Relaxed structures from a DFT study of these cases:
- pentakis(dimethylamido)tantalum adsorbed on bare W(110)
- the reaction Ta(NMe2)5 → Ta(NMe2)4* + NMe2* (Ta(NMe2)5 = pentakis(dimethylamido)tantalum) on bare W(110)
- the reaction Ta(NMe2)5 → C10H29N5Ta* + H* (by C-H scission; Ta(NMe2)5 = pentakis(dimethylamido)tantalum) on bare W(110)

They can include metastable forms and reference structures, such as a clean host or a free molecule. Learned potentials proposed many of the starting structures, and made any amorphous part.

A slab (C10H30N5TaW64), relaxed in r2SCAN+rVV10 with the first 32 atoms held:
110
Lattice="10.9511 0 0 -3.6504 10.3248 0 0 0 30" pbc="T T F"
W 0.913 1.291 6
W 3.65 1.291 6
W 6.388 1.291 6
W 9.126 1.291 6
W 0 3.872 6
W 2.738 3.872 6
W 5.476 3.872 6
W 8.213 3.872 6
W -0.913 6.453 6
W 1.825 6.453 6
W 4.563 6.453 6
W 7.301 6.453 6
W -1.825 9.034 6
W 0.913 9.034 6
W 3.65 9.034 6
W 6.388 9.034 6
W 0 0 8.235
W 2.738 0 8.235
W 5.476 0 8.235
W 8.213 0 8.235
W -0.913 2.581 8.235
W 1.825 2.581 8.235
W 4.563 2.581 8.235
W 7.301 2.581 8.235
W -1.825 5.162 8.235
W 0.913 5.162 8.235
W 3.65 5.162 8.235
W 6.388 5.162 8.235
W -2.738 7.744 8.235
W 0 7.744 8.235
W 2.738 7.744 8.235
W 5.476 7.744 8.235
W 8.222 3.883 10.448
W 0.919 1.291 10.477
W 3.672 1.277 10.49
W 6.4 1.292 10.499
W 9.124 1.288 10.479
W 0.008 3.872 10.467
W 2.754 3.857 10.485
W 5.483 3.867 10.473
W 1.826 6.445 10.467
W -0.91 6.453 10.47
W 4.556 6.46 10.468
W 7.293 6.458 10.471
W -1.841 9.034 10.461
W 0.917 9.041 10.467
W 3.636 9.052 10.502
W 6.364 9.052 10.486
W 0.029 0.012 12.645
W 2.708 0.011 12.613
W -0.883 2.593 12.607
W 1.832 2.605 12.634
W 6.394 5.147 12.597
W 0.915 5.15 12.636
W 3.632 5.172 12.621
W 9.108 5.158 12.617
W -0.02 7.712 12.575
W 2.719 7.702 12.624
W 5.478 7.726 12.641
W 8.208 7.732 12.609
W 7.335 2.577 12.651
W 8.206 0.017 12.843
W 4.586 2.598 12.784
W 1.823 10.296 12.782
H 6.244 7.796 14.569
H 2.968 0.104 14.679
H 9.385 2.909 14.793
N 5.346 9.75 14.776
H -3.468 10.068 14.775
H 2.003 7.952 14.877
H -0.238 8.672 14.855
N 1.417 10.004 14.928
N 4.632 2.932 15.035
H 5.831 4.696 14.969
H 4.034 4.973 14.952
H 4.455 7.842 15.009
Ta 6.331 1.611 15.117
H 8.859 4.579 15.107
C 5.399 8.369 15.152
C 0.019 9.703 15.164
C 10.167 0.07 15.311
H 10.102 1.152 15.274
C 4.865 4.348 15.352
C 8.904 3.552 15.544
C 2.141 8.867 15.508
H 2.611 3.249 15.553
H 3.19 9.101 15.62
H 3.123 1.57 15.675
C 3.441 2.588 15.838
N 7.617 3.031 15.906
H 5.748 8.208 16.18
H -0.266 9.763 16.228
H 6.729 10.074 16.341
H 9.581 3.606 16.412
H 4.855 4.519 16.437
H 1.733 8.594 16.489
H 3.649 2.73 16.908
N 6.566 0.859 17.034
H 7.189 4.752 17.057
H 8.628 1.215 17.2
C 7.261 3.661 17.176
H 4.534 0.458 17.404
H 6.308 3.291 17.553
C 7.817 0.74 17.749
C 5.5 0.418 17.903
H 8.025 3.473 17.943
H 4.431 10.003 17.896
H 2 9.72 18.287
H 5.437 1.072 18.789
H 7.762 1.191 18.752

A slab (C10H30N5TaW64), relaxed in r2SCAN+rVV10 with the first 32 atoms held:
110
Lattice="10.9511 0 0 -3.6504 10.3248 0 0 0 30" pbc="T T F"
W 0.913 1.291 6
W 3.65 1.291 6
W 6.388 1.291 6
W 9.126 1.291 6
W 0 3.872 6
W 2.738 3.872 6
W 5.476 3.872 6
W 8.213 3.872 6
W -0.913 6.453 6
W 1.825 6.453 6
W 4.563 6.453 6
W 7.301 6.453 6
W -1.825 9.034 6
W 0.913 9.034 6
W 3.65 9.034 6
W 6.388 9.034 6
W 0 0 8.235
W 2.738 0 8.235
W 5.476 0 8.235
W 8.213 0 8.235
W -0.913 2.581 8.235
W 1.825 2.581 8.235
W 4.563 2.581 8.235
W 7.301 2.581 8.235
W -1.825 5.162 8.235
W 0.913 5.162 8.235
W 3.65 5.162 8.235
W 6.388 5.162 8.235
W -2.738 7.744 8.235
W 0 7.744 8.235
W 2.738 7.744 8.235
W 5.476 7.744 8.235
W 0.911 1.29 10.466
W 3.653 1.285 10.459
W 6.394 1.284 10.461
W 9.115 1.301 10.469
W -0.009 3.877 10.471
W 2.733 3.874 10.473
W 5.461 3.888 10.492
W 8.187 3.891 10.486
W -0.906 6.448 10.477
W 1.848 6.438 10.497
W 4.578 6.441 10.489
W 7.279 6.47 10.493
W -1.815 9.032 10.462
W 0.921 9.024 10.462
W 3.673 9.016 10.491
W 6.387 9.035 10.475
W 0.02 0.032 12.577
W 8.203 0.032 12.631
W 4.534 2.531 12.579
W -0.912 2.593 12.62
W 1.805 2.551 12.585
W 7.308 2.574 12.638
W -1.809 5.178 12.627
W -2.692 7.764 12.611
W 0.016 7.757 12.618
W -0.89 10.309 12.623
W 1.817 10.307 12.594
W 0.883 5.158 12.662
W 2.78 7.726 12.662
W 3.649 5.108 12.797
W 6.355 5.196 12.838
W 5.514 7.765 12.809
H 7.809 2.935 14.676
H 1.22 4.318 14.749
H 2.531 8.618 14.681
H 6.011 2.691 14.76
H 7.808 7.811 14.879
H 4.084 9.67 14.863
N 6.695 4.728 14.958
N 3.257 4.831 15.018
H 8.82 4.875 15.036
H 1.543 6.083 15.026
N 5.733 8.322 14.987
H 7.475 9.535 15.085
H 9.319 0.104 15.163
H 2.872 2.747 15.181
C 6.836 3.291 15.153
C 1.846 5.077 15.298
Ta 4.803 6.345 15.311
C 7.133 8.527 15.372
C 5.042 9.555 15.388
H 4.549 3.206 15.462
C 3.526 3.521 15.619
C 7.921 5.239 15.588
H 7.959 6.313 15.633
H 1.267 7.892 15.691
C 2.297 8.287 15.713
H 6.997 2.995 16.2
N 3.253 7.356 16.242
H 2.251 9.226 16.294
H 1.594 4.904 16.352
H 7.295 8.419 16.453
H 4.8 9.58 16.459
H 8.029 4.851 16.608
H 3.336 3.554 16.702
N 5.57 6.159 17.201
H 5.729 4.06 17.257
H 1.716 6.764 17.566
C 2.786 7.016 17.581
H 5.4 8.197 17.712
C 5.822 4.923 17.909
H 3.325 6.168 17.997
C 5.724 7.252 18.141
H 2.892 7.869 18.267
H 6.817 4.906 18.379
H 6.777 7.35 18.449
H 5.093 4.796 18.725
H 5.144 7.082 19.06

A slab (C10H30N5TaW64), relaxed in r2SCAN+rVV10 with the first 32 atoms held:
110
Lattice="10.9511 0 0 -3.6504 10.3248 0 0 0 30" pbc="T T F"
W 0.913 1.291 6
W 3.65 1.291 6
W 6.388 1.291 6
W 9.126 1.291 6
W 0 3.872 6
W 2.738 3.872 6
W 5.476 3.872 6
W 8.213 3.872 6
W -0.913 6.453 6
W 1.825 6.453 6
W 4.563 6.453 6
W 7.301 6.453 6
W -1.825 9.034 6
W 0.913 9.034 6
W 3.65 9.034 6
W 6.388 9.034 6
W 0 0 8.235
W 2.738 0 8.235
W 5.476 0 8.235
W 8.213 0 8.235
W -0.913 2.581 8.235
W 1.825 2.581 8.235
W 4.563 2.581 8.235
W 7.301 2.581 8.235
W -1.825 5.162 8.235
W 0.913 5.162 8.235
W 3.65 5.162 8.235
W 6.388 5.162 8.235
W -2.738 7.744 8.235
W 0 7.744 8.235
W 2.738 7.744 8.235
W 5.476 7.744 8.235
W 0.91 1.294 10.472
W 3.649 1.29 10.47
W 6.39 1.29 10.469
W 9.132 1.29 10.473
W -0.024 3.89 10.488
W 2.732 3.87 10.463
W 5.467 3.867 10.464
W 8.215 3.88 10.475
W 4.569 6.449 10.463
W 7.325 6.442 10.491
W -0.923 6.475 10.514
W 1.811 6.462 10.475
W -1.811 9.024 10.505
W 0.908 9.035 10.469
W 3.655 9.031 10.461
W 6.405 9.026 10.48
W 2.772 0.001 12.631
W 5.483 0.001 12.607
W 10.935 0.031 12.647
W 1.833 2.579 12.615
W 4.542 2.575 12.624
W 7.302 2.553 12.601
W 10.025 2.577 12.632
W 0.921 5.135 12.617
W 3.658 5.148 12.619
W 6.351 5.154 12.61
W 5.442 7.736 12.603
W 2.769 7.755 12.588
W 4.554 10.317 12.624
W 9.102 5.169 12.823
W 0.006 7.745 12.813
W 8.197 7.737 12.8
H 0.616 5.126 14.735
H 6.6 5.117 14.671
H -2.689 10.201 14.657
H 7.28 3.437 14.839
H 6.459 9.913 14.76
H 2.243 5.882 14.929
N 8.735 4.976 15.038
N 0.637 7.257 14.976
N 7.647 8.183 14.959
H -0.306 10.176 15.014
H 9.461 2.981 15.15
H 2.613 7.981 15.14
C 7.461 9.615 15.15
C 7.369 4.488 15.176
C 1.192 5.927 15.252
H 5.564 7.879 15.262
H 1.373 9.221 15.325
Ta -1.439 7.229 15.504
C 1.613 8.193 15.56
C 9.508 3.921 15.734
C 6.53 7.592 15.718
H 6.569 6.515 15.755
H -0.404 4.179 15.882
H 2.257 0.705 16.124
C -0.632 10.24 16.06
H 7.013 4.467 16.219
H -3.478 9.919 16.202
H 1.15 5.657 16.315
H 3.883 0.268 16.644
H 1.692 8.074 16.649
N -1.118 8.965 16.558
H 9.072 3.701 16.714
H 6.534 7.98 16.747
N -1.346 6.39 17.379
H 7.66 5.584 17.499
H 0.528 7.226 17.868
C -1.563 9.215 17.922
H -2.238 10.084 17.954
C 8.547 5.727 18.108
C -0.225 6.56 18.283
H -2.09 8.365 18.342
H 8.856 4.75 18.51
H 0.249 5.589 18.5
H -0.715 9.465 18.576
H 8.246 6.336 18.977
H -0.541 6.978 19.25

A slab (C10H30N5TaW64), relaxed in r2SCAN+rVV10 with the first 32 atoms held:
110
Lattice="10.9511 0 0 -3.6504 10.3248 0 0 0 30" pbc="T T F"
W 0.913 1.291 6
W 3.65 1.291 6
W 6.388 1.291 6
W 9.126 1.291 6
W 0 3.872 6
W 2.738 3.872 6
W 5.476 3.872 6
W 8.213 3.872 6
W -0.913 6.453 6
W 1.825 6.453 6
W 4.563 6.453 6
W 7.301 6.453 6
W -1.825 9.034 6
W 0.913 9.034 6
W 3.65 9.034 6
W 6.388 9.034 6
W 0 0 8.235
W 2.738 0 8.235
W 5.476 0 8.235
W 8.213 0 8.235
W -0.913 2.581 8.235
W 1.825 2.581 8.235
W 4.563 2.581 8.235
W 7.301 2.581 8.235
W -1.825 5.162 8.235
W 0.913 5.162 8.235
W 3.65 5.162 8.235
W 6.388 5.162 8.235
W -2.738 7.744 8.235
W 0 7.744 8.235
W 2.738 7.744 8.235
W 5.476 7.744 8.235
W 0.931 1.288 10.467
W 3.66 1.28 10.492
W 6.398 1.287 10.475
W 9.14 1.276 10.481
W -0.006 3.872 10.472
W 2.738 3.877 10.463
W 5.477 3.877 10.454
W 8.22 3.868 10.467
W -0.933 6.46 10.486
W 1.812 6.463 10.463
W 4.556 6.458 10.457
W 7.281 6.459 10.481
W -1.831 9.046 10.49
W 0.909 9.043 10.486
W 3.663 9.038 10.49
W 6.408 9.019 10.481
W 8.228 0.017 12.649
W -0.908 2.565 12.642
W 1.798 2.586 12.615
W 4.555 2.638 12.613
W 7.31 2.573 12.607
W 0.912 5.142 12.634
W 6.374 5.137 12.587
W 9.127 5.126 12.629
W 3.618 5.163 12.585
W 0.008 7.71 12.622
W 2.701 7.748 12.628
W 5.496 0.021 12.716
W 2.793 0.051 12.731
W 5.453 7.72 12.748
W -3.601 10.311 12.721
W 8.18 7.719 12.765
N 4.317 0.366 14.523
H 4.819 2.518 14.594
H -0.3 7.368 14.698
H -1.418 5.507 14.897
N -2.426 7.378 14.89
H 3.099 7.46 14.92
H 9.58 2.116 15.03
N 5.202 7.714 14.983
C 4.207 1.71 15.108
H 7.772 5.367 15.059
H -1.091 8.988 15.088
H 3.662 9.162 15.143
Ta 6.795 9.19 15.117
H 3.18 2.048 15.249
H 6.226 5.873 15.209
C -1.131 7.921 15.249
C 8.617 5.988 15.337
H 1.195 8.786 15.298
C 3.856 8.128 15.401
H 4.496 5.789 15.486
H 7.899 1.895 15.558
C 5.389 6.41 15.636
C 1.061 9.808 15.641
C 8.95 1.669 15.808
N 9.209 0.254 15.928
H 0.92 1.369 16.059
H 4.716 1.749 16.082
H 2.012 10.157 16.06
H -0.859 7.709 16.293
H 8.769 5.908 16.424
H 0.315 9.831 16.445
H 3.709 7.982 16.48
N -2.873 9.678 16.626
H 9.191 2.188 16.749
H 5.554 6.528 16.719
C 1.101 0.73 16.926
H 2.164 0.831 17.2
C 5.173 10.138 17.264
H 5.419 9.083 17.429
H 4.091 10.244 17.426
H 8.085 7.785 17.529
H 0.518 1.123 17.775
C -2.602 8.822 17.752
H 9.338 0.393 18.041
H -1.539 8.845 18.049
H -3.179 9.126 18.641

A slab (C10H30N5TaW64), relaxed in r2SCAN+rVV10 with the first 32 atoms held:
110
Lattice="10.9511 0 0 -3.6504 10.3248 0 0 0 30" pbc="T T F"
W 0.913 1.291 6
W 3.65 1.291 6
W 6.388 1.291 6
W 9.126 1.291 6
W 0 3.872 6
W 2.738 3.872 6
W 5.476 3.872 6
W 8.213 3.872 6
W -0.913 6.453 6
W 1.825 6.453 6
W 4.563 6.453 6
W 7.301 6.453 6
W -1.825 9.034 6
W 0.913 9.034 6
W 3.65 9.034 6
W 6.388 9.034 6
W 0 0 8.235
W 2.738 0 8.235
W 5.476 0 8.235
W 8.213 0 8.235
W -0.913 2.581 8.235
W 1.825 2.581 8.235
W 4.563 2.581 8.235
W 7.301 2.581 8.235
W -1.825 5.162 8.235
W 0.913 5.162 8.235
W 3.65 5.162 8.235
W 6.388 5.162 8.235
W -2.738 7.744 8.235
W 0 7.744 8.235
W 2.738 7.744 8.235
W 5.476 7.744 8.235
W 0.924 1.279 10.462
W 3.673 1.271 10.492
W 6.384 1.291 10.477
W 9.136 1.29 10.461
W 0.004 3.865 10.457
W 2.746 3.864 10.465
W 5.464 3.883 10.471
W 8.213 3.872 10.465
W -0.916 6.453 10.471
W 1.812 6.467 10.493
W 4.536 6.473 10.486
W 7.292 6.458 10.468
W -1.803 9.018 10.496
W 0.923 9.023 10.491
W 6.392 9.031 10.475
W 3.628 9.053 10.491
W 0.01 0.011 12.616
W 8.258 0.021 12.609
W -0.886 2.564 12.62
W 1.82 2.566 12.593
W 4.559 2.626 12.643
W 7.324 2.615 12.578
W 0.886 5.108 12.582
W 9.105 5.132 12.582
W 3.658 5.16 12.647
W 6.392 5.182 12.616
W 8.184 7.745 12.646
W 5.495 7.763 12.622
W -0.864 10.298 12.685
W 5.504 0.023 12.807
W -0.005 7.677 12.792
W 2.713 7.78 12.835
H 2.483 0.871 14.554
H 5.36 2.677 14.709
H 2.489 5.264 14.703
H 4.269 5.602 14.712
H 7.821 0.176 14.873
N 3.061 7.331 14.947
H -2.181 8.393 14.928
N 5.718 0.593 14.983
H 7.402 1.892 15.014
H -2.328 6.604 14.978
N -0.345 7.323 15.034
H -0.558 5.208 15.114
C 3.267 5.902 15.149
H 5.174 7.59 15.077
C 7.109 0.874 15.336
H 3.936 1.719 15.298
Ta 1.103 8.926 15.267
C 5.006 1.816 15.351
C -1.763 7.475 15.358
H -2.468 10.24 15.354
C 2.155 0.411 15.524
H 1.065 5.805 15.482
C 0.012 6.02 15.6
C 4.243 7.902 15.605
H 4.22 8.978 15.646
H 1.927 1.312 16.125
N -0.502 9.907 16.131
H 3.367 5.603 16.202
H 7.279 0.823 16.422
H 5.27 2.153 16.365
H -1.939 7.506 16.441
H 4.341 7.524 16.629
H -0.22 5.997 16.675
N 1.849 8.793 17.17
H 2.063 6.702 17.261
H -2.021 9.407 17.514
C -0.952 9.659 17.498
H 5.311 0.515 17.625
C 2.104 7.575 17.905
H -0.406 8.841 17.961
H 2.815 0.233 18.121
C 1.999 9.912 18.079
H 3.082 7.593 18.41
H 3.051 10.029 18.383
H 1.349 7.436 18.697
H 1.422 9.761 19.003

A slab (C10H30N5TaW64), relaxed in r2SCAN+rVV10 with the first 32 atoms held:
110
Lattice="10.9511 0 0 -3.6504 10.3248 0 0 0 30" pbc="T T F"
W 0.913 1.291 6
W 3.65 1.291 6
W 6.388 1.291 6
W 9.126 1.291 6
W 0 3.872 6
W 2.738 3.872 6
W 5.476 3.872 6
W 8.213 3.872 6
W -0.913 6.453 6
W 1.825 6.453 6
W 4.563 6.453 6
W 7.301 6.453 6
W -1.825 9.034 6
W 0.913 9.034 6
W 3.65 9.034 6
W 6.388 9.034 6
W 0 0 8.235
W 2.738 0 8.235
W 5.476 0 8.235
W 8.213 0 8.235
W -0.913 2.581 8.235
W 1.825 2.581 8.235
W 4.563 2.581 8.235
W 7.301 2.581 8.235
W -1.825 5.162 8.235
W 0.913 5.162 8.235
W 3.65 5.162 8.235
W 6.388 5.162 8.235
W -2.738 7.744 8.235
W 0 7.744 8.235
W 2.738 7.744 8.235
W 5.476 7.744 8.235
W 0.92 1.287 10.459
W 3.674 1.277 10.478
W 6.409 1.273 10.49
W 9.11 1.302 10.486
W 0.002 3.875 10.464
W 2.748 3.873 10.47
W 5.469 3.876 10.496
W 8.208 3.874 10.462
W 1.848 6.434 10.487
W -0.913 6.453 10.472
W 4.568 6.451 10.462
W 7.297 6.456 10.47
W -1.827 9.035 10.475
W 0.914 9.031 10.467
W 3.633 9.046 10.487
W 6.372 9.051 10.485
W -0.884 2.606 12.579
W 1.829 2.558 12.584
W 4.575 2.554 12.596
W -1.816 5.187 12.61
W 0.892 5.158 12.615
W 6.377 5.195 12.609
W -2.735 7.74 12.639
W -0.009 7.735 12.622
W 2.731 7.71 12.588
W 5.47 7.718 12.614
W -3.622 10.322 12.633
W -0.921 10.299 12.611
W 8.208 0.017 12.812
W 7.341 2.627 12.781
W 1.824 10.297 12.804
W 3.612 5.102 12.881
H 7.201 9.89 14.84
H 2.037 3.126 14.912
N 3.29 4.847 14.875
H 5.754 8.067 14.935
N 7.346 2.999 15.04
N 5.095 10.071 14.98
N 5.14 0.012 15.076
H 10.255 1.24 15.127
H 6.477 4.92 15.084
H 3.061 0.41 15.184
Ta 7.002 0.954 15.171
H 9.466 2.89 15.242
H 4.001 8.292 15.216
H 4.08 1.841 15.294
H 5.323 3.597 15.299
H 2.124 8.323 15.312
C 10.082 0.197 15.366
H 8.784 4.5 15.403
C 4.979 8.693 15.444
C 6.332 3.922 15.547
C 2.338 3.975 15.542
H 4.667 6.298 15.486
C 4.012 0.794 15.598
C 8.616 3.44 15.644
H 0.41 8.59 15.557
C 1.405 9.02 15.736
H 1.419 4.515 15.819
C 3.839 5.728 15.892
H 3.073 6.419 16.277
H 10.297 0.033 16.429
H 2.77 3.56 16.468
H 5.176 8.584 16.519
H 6.433 4.064 16.631
H 3.955 0.724 16.691
H 8.585 3.315 16.735
H 4.201 5.148 16.755
H 1.576 9.118 16.817
N 7.246 0.846 17.207
H 5.534 2.105 17.253
H 5.295 10.042 17.731
C 6.234 1.607 17.926
C 8.136 0.273 18.19
H 5.64 0.961 18.592
H 6.691 2.389 18.552
H 8.585 1.056 18.822
H 3.949 9.914 18.867

A slab (C10H30N5TaW64), relaxed in r2SCAN+rVV10 with the first 32 atoms held:
110
Lattice="10.9511 0 0 -3.6504 10.3248 0 0 0 30" pbc="T T F"
W 0.913 1.291 6
W 3.65 1.291 6
W 6.388 1.291 6
W 9.126 1.291 6
W 0 3.872 6
W 2.738 3.872 6
W 5.475 3.872 6
W 8.213 3.872 6
W -0.913 6.453 6
W 1.825 6.453 6
W 4.563 6.453 6
W 7.301 6.453 6
W -1.825 9.034 6
W 0.913 9.034 6
W 3.65 9.034 6
W 6.388 9.034 6
W 0 0 8.235
W 2.738 0 8.235
W 5.476 0 8.235
W 8.213 0 8.235
W -0.913 2.581 8.235
W 1.825 2.581 8.235
W 4.563 2.581 8.235
W 7.301 2.581 8.235
W -1.825 5.162 8.235
W 0.913 5.162 8.235
W 3.65 5.162 8.235
W 6.388 5.162 8.235
W -2.738 7.744 8.235
W 0 7.744 8.235
W 2.738 7.744 8.235
W 5.475 7.744 8.235
W 0.93 1.28 10.486
W 3.658 1.286 10.474
W 6.406 1.292 10.461
W 9.145 1.278 10.484
W -0.001 3.874 10.472
W 2.738 3.875 10.474
W 5.475 3.866 10.478
W 8.218 3.869 10.475
W 4.56 6.448 10.47
W 7.3 6.441 10.458
W -0.927 6.456 10.477
W 1.816 6.455 10.479
W -1.83 9.044 10.496
W 0.894 9.043 10.482
W 3.649 9.035 10.466
W 6.398 9.032 10.482
W -0.904 2.621 12.621
W 1.847 2.619 12.606
W 4.567 2.583 12.628
W 7.301 2.583 12.629
W 3.645 5.15 12.643
W 6.399 5.14 12.619
W -1.821 5.184 12.637
W 0.925 5.19 12.643
W 2.767 7.694 12.62
W 5.447 7.703 12.595
W 1.84 10.311 12.631
W 0.013 7.748 12.672
W 8.183 7.736 12.697
W 4.537 10.323 12.65
W -0.006 0.017 12.752
W 2.706 0.027 12.801
H 7.475 8.06 14.324
C 0.43 9.469 14.331
H 0.467 8.377 14.613
H 8.464 0.573 14.661
H 1.451 9.847 14.66
N 10.574 0.236 14.913
H 10.108 2.331 14.863
H 5.703 7.306 15.027
N -0.635 10.167 15.019
H 4.077 1.678 15.087
H 5.304 9.194 15.131
H 0.878 1.925 15.18
C 5.541 10.244 15.252
C -0.145 1.607 15.367
H -0.718 5.573 15.366
Ta -2.4 8.921 15.64
H 8.544 5.928 15.743
C 3.516 1.011 15.755
H 6.262 5.899 15.916
C 6.021 6.972 16.019
C -1.387 6.08 16.088
H 2.685 1.565 16.184
H 0.997 6.944 16.155
N -1.047 7.491 16.165
H 8.925 0.216 16.274
H -0.372 1.73 16.431
N 7.129 7.737 16.544
H 4.193 0.705 16.559
H 5.14 7.043 16.674
C 0.296 7.58 16.717
H 0.685 8.596 16.705
H -1.253 5.586 17.061
N -2.416 9.968 17.402
H 6.449 10.089 17.649
H 0.3 7.227 17.758
H -0.353 9.75 17.815
C 7.309 7.301 17.925
H 7.416 6.208 17.967
C 0.065 0.029 18.165
C -1.272 10.071 18.287
H 0.058 1.107 18.382
H 8.197 7.744 18.369
H 6.435 7.556 18.54
H 2.522 0.779 18.64
H 7.355 9.844 19.139
H -1.42 9.445 19.182

A slab (C10H30N5TaW64), relaxed in r2SCAN+rVV10 with the first 32 atoms held:
110
Lattice="10.9511 0 0 -3.6504 10.3248 0 0 0 30" pbc="T T F"
W 0.913 1.291 6
W 3.65 1.291 6
W 6.388 1.291 6
W 9.126 1.291 6
W 0 3.872 6
W 2.738 3.872 6
W 5.476 3.872 6
W 8.213 3.872 6
W -0.913 6.453 6
W 1.825 6.453 6
W 4.563 6.453 6
W 7.301 6.453 6
W -1.825 9.034 6
W 0.913 9.034 6
W 3.65 9.034 6
W 6.388 9.034 6
W 0 0 8.235
W 2.738 0 8.235
W 5.476 0 8.235
W 8.213 0 8.235
W -0.913 2.581 8.235
W 1.825 2.581 8.235
W 4.563 2.581 8.235
W 7.301 2.581 8.235
W -1.825 5.162 8.235
W 0.913 5.162 8.235
W 3.65 5.162 8.235
W 6.388 5.162 8.235
W -2.738 7.744 8.235
W 0 7.744 8.235
W 2.738 7.744 8.235
W 5.476 7.744 8.235
W 0.928 1.276 10.489
W 3.657 1.286 10.473
W 6.403 1.294 10.457
W 9.147 1.278 10.49
W -0.002 3.875 10.47
W 2.737 3.876 10.474
W 5.471 3.867 10.474
W 8.218 3.872 10.476
W -0.921 6.449 10.472
W 4.56 6.448 10.467
W 7.298 6.443 10.462
W 1.817 6.456 10.477
W -1.839 9.047 10.499
W 0.889 9.044 10.481
W 3.649 9.036 10.468
W 6.392 9.033 10.48
W -0.906 2.627 12.611
W 1.84 2.616 12.604
W 4.569 2.59 12.62
W 7.302 2.586 12.623
W -1.801 5.183 12.644
W 0.923 5.199 12.638
W 3.653 5.16 12.635
W 6.392 5.151 12.637
W 2.764 7.701 12.617
W 5.438 7.737 12.618
W 1.832 10.316 12.633
W 8.176 0.011 12.653
W 0.016 7.754 12.667
W 8.171 7.772 12.682
W 2.697 0.03 12.803
W 7.29 10.285 12.817
H 7.85 6.086 13.698
C 0.42 9.468 14.332
H 8.432 0.728 14.61
H 0.459 8.376 14.617
H 1.442 9.853 14.659
H 5.488 7.722 14.75
N 10.53 0.346 14.928
H -0.769 2.466 14.851
N -0.646 10.163 15.017
H 4.049 1.682 15.124
H 0.938 1.964 15.109
H 6.074 6.1 15.237
C 9.131 0.138 15.293
C -0.095 1.709 15.339
H -0.842 5.582 15.315
H 5.197 9.421 15.336
Ta -2.47 8.98 15.507
C 5.867 7.125 15.603
C 3.497 0.994 15.777
H 8.437 5.91 15.779
C -1.483 6.089 16.066
N -1.168 7.505 16.111
H 2.661 1.528 16.224
H 0.872 6.952 16.205
N 6.994 7.753 16.227
H 8.88 0.607 16.252
H 5.003 7.05 16.281
H -0.269 1.864 16.411
H 4.177 0.672 16.573
C 0.152 7.607 16.72
H 0.549 8.619 16.697
H -1.288 5.61 17.035
N -2.559 9.941 17.325
H 6.298 9.994 17.534
H 7.089 6.125 17.58
C 7.078 7.223 17.588
H 0.113 7.282 17.769
H -0.503 9.765 17.784
H 7.981 7.569 18.085
C 7.197 10.278 18.071
H 6.206 7.53 18.178
H -0.154 1.025 18.315
C -1.448 10.002 18.253
H 2.293 0.678 18.702
H 7.184 9.745 19.033
H -1.592 9.291 19.084
